Relaxed crystal structures

Ag2MgSnS4 (I-4), relaxed in r2SCAN+rVV10:
{"group": "I-4", "cell": {"a": 5.814, "c": 11.146}, "sites": [["Ag", "2a", 0, 0, 0], ["Ag", "2c", 0, 0.5, 0.25], ["Mg", "2d", 0, 0.5, 0.75], ["Sn", "2b", 0, 0, 0.5], ["S", "8g", 0.2683, 0.2535, 0.1248]]}

AgSnBr3 (R3c), relaxed in r2SCAN+rVV10:
{"group": "R3c", "cell": {"a": 7.452, "c": 19.385}, "sites": [["Ag", "6a", 0, 0, 0.305], ["Sn", "6a", 0, 0, -0.0016], ["Br", "18b", 0.0205, 0.3853, 0.0733]]}

Ag2SnBr4 (I4/mmm), relaxed in r2SCAN+rVV10:
{"group": "I4/mmm", "cell": {"a": 5.811, "c": 11.486}, "sites": [["Ag", "4d", 0, 0.5, 0.25], ["Sn", "2a", 0, 0, 0], ["Br", "4c", 0, 0.5, 0], ["Br", "4e", 0, 0, 0.258]]}

Ag2SnCl4 (Fmm2), relaxed in r2SCAN+rVV10:
{"group": "Fmm2", "cell": {"a": 10.537, "b": 8.557, "c": 7.405}, "sites": [["Sn", "4a", 0, 0, 0.02], ["Ag", "8b", 0.25, 0.25, 0.194], ["Cl", "8d", 0.2628, 0, -0.0371], ["Cl", "8c", 0, 0.2906, 0.2687]]}

Ag2SnCl4 (I4/mmm), relaxed in r2SCAN+rVV10:
{"group": "I4/mmm", "cell": {"a": 5.563, "c": 11.041}, "sites": [["Ag", "4d", 0, 0.5, 0.25], ["Sn", "2a", 0, 0, 0], ["Cl", "4c", 0, 0.5, 0], ["Cl", "4e", 0, 0, 0.2567]]}

CaAg2Sn2Cl8 (Pnn2), relaxed in r2SCAN+rVV10:
{"group": "Pnn2", "cell": {"a": 10.603, "b": 8.66, "c": 7.602}, "sites": [["Ag", "2a", 0, 0, 0.215], ["Ag", "2b", 0, 0.5, 0.6256], ["Ca", "2a", 0, 0, 0.7239], ["Sn", "4c", 0.2229, 0.2651, 0.0127], ["Cl", "4c", -0.0255, 0.2254, 0.9708], ["Cl", "4c", 0.5015, 0.2779, 0.9696], ["Cl", "4c", 0.2757, -0.0309, 0.2661], ["Cl", "4c", 0.2493, 0.5527, 0.2795]]}

SrAg2Sn2Cl8 (Pnn2), relaxed in r2SCAN+rVV10:
{"group": "Pnn2", "cell": {"a": 10.21, "b": 8.191, "c": 8.478}, "sites": [["Ag", "2a", 0, 0, 0.215], ["Ag", "2b", 0, 0.5, 0.5412], ["Sr", "2a", 0, 0, 0.7487], ["Sn", "4c", 0.2309, 0.3317, -0.012], ["Cl", "4c", -0.0168, 0.2473, 0.9953], ["Cl", "4c", 0.5382, 0.2973, 0.9731], ["Cl", "4c", 0.2812, -0.0054, 0.235], ["Cl", "4c", 0.231, 0.5759, 0.3244]]}

Ag2MgSn2Cl8 (Pnn2), relaxed in r2SCAN+rVV10:
{"group": "Pnn2", "cell": {"a": 10.769, "b": 8.478, "c": 7.461}, "sites": [["Ag", "2a", 0, 0, 0.215], ["Ag", "2b", 0, 0.5, 0.6457], ["Mg", "2a", 0, 0, 0.7272], ["Sn", "4c", 0.2167, 0.2637, 0.0086], ["Cl", "4c", -0.0317, 0.2139, 0.9549], ["Cl", "4c", 0.4842, 0.2903, 0.9852], ["Cl", "4c", 0.2759, -0.028, 0.2566], ["Cl", "4c", 0.2701, 0.5545, 0.2529]]}

Ag2MgSn2Cl8 (C2/m), relaxed in r2SCAN+rVV10:
{"group": "C2/m", "cell": {"a": 15.011, "b": 7.15, "c": 6.635, "beta": 111.8}, "sites": [["Mg", "2c", 0, 0, 0.5], ["Ag", "4g", 0, 0.2904, 0], ["Sn", "4i", 0.2263, 0.5, 0.7024], ["Cl", "8j", 0.1089, 0.2495, 0.4419], ["Cl", "4i", 0.091, 0, 0.8858], ["Cl", "4i", 0.1493, 0.5, 0.9883]]}

Ag2MgSn2Cl8 (P-1), relaxed in r2SCAN+rVV10:
{"group": "P-1", "cell": {"a": 8.318, "b": 7.004, "c": 6.349, "alpha": 96.6, "beta": 116.79, "gamma": 69.56}, "sites": [["Mg", "1b", 0, 0, 0.5], ["Ag", "2i", 0.0105, 0.3082, 0.0711], ["Sn", "2i", 0.4759, 0.3262, 0.7028], ["Cl", "2i", 0.2643, 0.0819, 0.4794], ["Cl", "2i", 0.1332, 0.6332, 0.4038], ["Cl", "2i", 0.1957, 0.9229, 0.9242], ["Cl", "2i", 0.342, 0.3745, 1.008]]}

Ca2Ag4Sn3GeCl16 (P1), relaxed in r2SCAN+rVV10:
{"group": "P1", "cell": {"a": 10.621, "b": 8.54, "c": 7.63, "alpha": 90.27, "beta": 90.45, "gamma": 90.39}, "sites": [["Ag", "1a", 0, 0, 0.215], ["Ag", "1a", 0.4993, 0.4929, 0.7099], ["Ag", "1a", -0.0076, 0.4991, 0.6288], ["Ag", "1a", 0.4895, -0.0027, 0.1245], ["Ca", "1a", -0.0104, -0.0041, 0.7257], ["Ca", "1a", 0.4828, 0.4873, 0.2172], ["Ge", "1a", 0.2169, 0.2583, 0.9841], ["Sn", "1a", 0.7677, 0.7293, 0.0158], ["Sn", "1a", 0.7116, 0.2285, 0.5095], ["Sn", "1a", 0.2657, 0.7576, 0.5032], ["Cl", "1a", 0.9845, 0.2302, 0.9734], ["Cl", "1a", 0.0166, 0.7696, 0.9709], ["Cl", "1a", 0.4629, 0.2627, 0.4667], ["Cl", "1a", 0.5123, 0.7184, 0.4646], ["Cl", "1a", 0.4934, 0.269, 0.96], ["Cl", "1a", 0.4903, 0.7159, 0.9682], ["Cl", "1a", -0.0105, 0.2193, 0.473], ["Cl", "1a", 0.9862, 0.7731, 0.4685], ["Cl", "1a", 0.2649, 0.9646, 0.2619], ["Cl", "1a", 0.7172, 0.0233, 0.2622], ["Cl", "1a", 0.7669, 0.5242, 0.7658], ["Cl", "1a", 0.2169, 0.4578, 0.7714], ["Cl", "1a", 0.2338, 0.5395, 0.277], ["Cl", "1a", 0.7354, 0.4427, 0.2763], ["Cl", "1a", 0.7412, 0.9473, 0.7845], ["Cl", "1a", 0.2414, 0.0529, 0.7788]]}

Ag2MgSn2Cl8 (C2), relaxed in r2SCAN+rVV10:
{"group": "C2", "cell": {"a": 11.478, "b": 6.814, "c": 8.584, "beta": 112.4}, "sites": [["Ag", "4c", 0.1454, 0, 0.5269], ["Mg", "2a", 0, 0.1368, 0], ["Sn", "4c", 0.1383, 0.5659, 0.8028], ["Cl", "4c", 0.0457, 0.1715, 0.7272], ["Cl", "4c", 0.1477, 0.6193, 0.4958], ["Cl", "4c", 0.1533, 0.8766, 0.1333], ["Cl", "4c", 0.171, 0.3731, 0.1251]]}
